Relaxed surfaces of SiFe2Co (F-43m)

Miller indices refer to the conventional cell with roughly a = 5.6 Å. A slab's termination, or an adsorbate's site, needn't be the most stable one. Unless it was free, the lattice is the bulk crystal's, which may come from another functional.

A (110) slab (4 Co, 8 Fe and 4 Si atoms, net moment 22.4 μB), relaxed in RPBE:
16
Lattice="3.993 0 0 0 5.6469 0 0 0 20.1295" pbc="T T F"
Fe 1.996 1.354 7.026
Fe 0 2.838 7.039
Co 1.996 4.273 7.136
Si 0 5.617 7.073
Fe 1.996 0.02 9.077
Co 0 1.428 9.05
Si 1.996 2.826 9.055
Fe 0 4.232 9.06
Si 0 0.002 11.075
Fe 1.996 1.408 11.069
Fe 0 2.843 11.053
Co 1.996 4.252 11.079
Co 0 1.449 12.993
Fe 1.996 0.015 13.09
Si 1.996 2.794 13.057
Fe 0 4.178 13.103

A (110) slab with C added as an adsorbate (1 C, 8 Co, 16 Fe and 8 Si atoms, net moment 43.2 μB), relaxed in RPBE with the first 16 atoms held:
33
Lattice="3.993 5.6469 0 -3.993 5.6469 0 0 0 20.1295" pbc="T T F"
Fe 0 2.838 5.789
Si 0 5.617 5.823
Fe -1.996 7.001 5.776
Fe 1.996 7.001 5.776
Fe 0 8.485 5.789
Si 0 11.264 5.823
Co -1.996 4.273 5.886
Co 1.996 4.273 5.886
Co 0 1.428 7.8
Si -1.996 2.826 7.805
Si 1.996 2.826 7.805
Fe 0 4.232 7.81
Fe -1.996 5.666 7.827
Fe 1.996 5.666 7.827
Co 0 7.075 7.8
Fe 0 9.879 7.81
Si 0 0.006 9.79
Fe 0 2.802 9.789
Si 0 5.658 9.803
Fe -1.964 7.046 9.842
Fe 1.964 7.047 9.842
Fe 0 8.523 9.794
Co -1.968 4.262 9.858
Co 1.968 4.262 9.857
Co 0.001 1.334 11.726
Si -2.011 8.442 11.82
Si 2.009 8.442 11.82
Fe -0.001 3.965 11.882
Fe -1.916 5.662 11.918
Fe 1.917 5.662 11.918
Co -0.001 7.349 11.854
Fe 0 9.95 11.858
C 0 5.658 12.481

A (110) slab with O added as an adsorbate (8 Co, 16 Fe, 1 O and 8 Si atoms, net moment 45 μB), relaxed in RPBE with the first 16 atoms held:
33
Lattice="3.993 5.6469 0 -3.993 5.6469 0 0 0 20.1295" pbc="T T F"
Fe 0 2.838 5.789
Si 0 5.617 5.823
Fe -1.996 7.001 5.776
Fe 1.996 7.001 5.776
Fe 0 8.485 5.789
Si 0 11.264 5.823
Co -1.996 4.273 5.886
Co 1.996 4.273 5.886
Co 0 1.428 7.8
Si -1.996 2.826 7.805
Si 1.996 2.826 7.805
Fe 0 4.232 7.81
Fe -1.996 5.666 7.827
Fe 1.996 5.666 7.827
Co 0 7.075 7.8
Fe 0 9.879 7.81
Si 0.001 0.008 9.813
Fe -0.001 2.825 9.802
Co -1.989 4.268 9.839
Co 1.988 4.268 9.839
Si -0.001 5.65 9.786
Fe -1.983 7.045 9.833
Fe 1.982 7.044 9.834
Fe 0 8.495 9.805
Co 0 1.402 11.726
Si -1.98 2.81 11.78
Si 1.979 2.813 11.778
Co -0.001 7.186 11.808
Fe 0 9.868 11.829
Fe -0.001 4.141 11.863
Fe -1.968 5.66 11.95
Fe 1.968 5.66 11.945
O -0.017 5.651 12.96

A (110) slab (8 Co, 16 Fe and 8 Si atoms, net moment 44.8 μB), relaxed in RPBE with the first 16 atoms held:
32
Lattice="3.993 5.6469 0 -3.993 5.6469 0 0 0 20.1295" pbc="T T F"
Fe 0 2.838 5.789
Si 0 5.617 5.823
Fe -1.996 7.001 5.776
Fe 1.996 7.001 5.776
Fe 0 8.485 5.789
Si 0 11.264 5.823
Co -1.996 4.273 5.886
Co 1.996 4.273 5.886
Co 0 1.428 7.8
Si -1.996 2.826 7.805
Si 1.996 2.826 7.805
Fe 0 4.232 7.81
Fe -1.996 5.666 7.827
Fe 1.996 5.666 7.827
Co 0 7.075 7.8
Fe 0 9.879 7.81
Si 0 0.004 9.827
Fe 0 2.843 9.807
Co -1.996 4.253 9.832
Co 1.996 4.253 9.832
Si 0 5.651 9.829
Fe -1.996 7.056 9.821
Fe 1.996 7.056 9.821
Fe 0 8.491 9.807
Co 0 1.449 11.745
Co 0 7.1 11.747
Fe -1.995 5.66 11.842
Fe 1.995 5.66 11.842
Si -1.997 8.436 11.813
Si 1.997 8.436 11.813
Fe 0 4.174 11.861
Fe 0 9.823 11.861
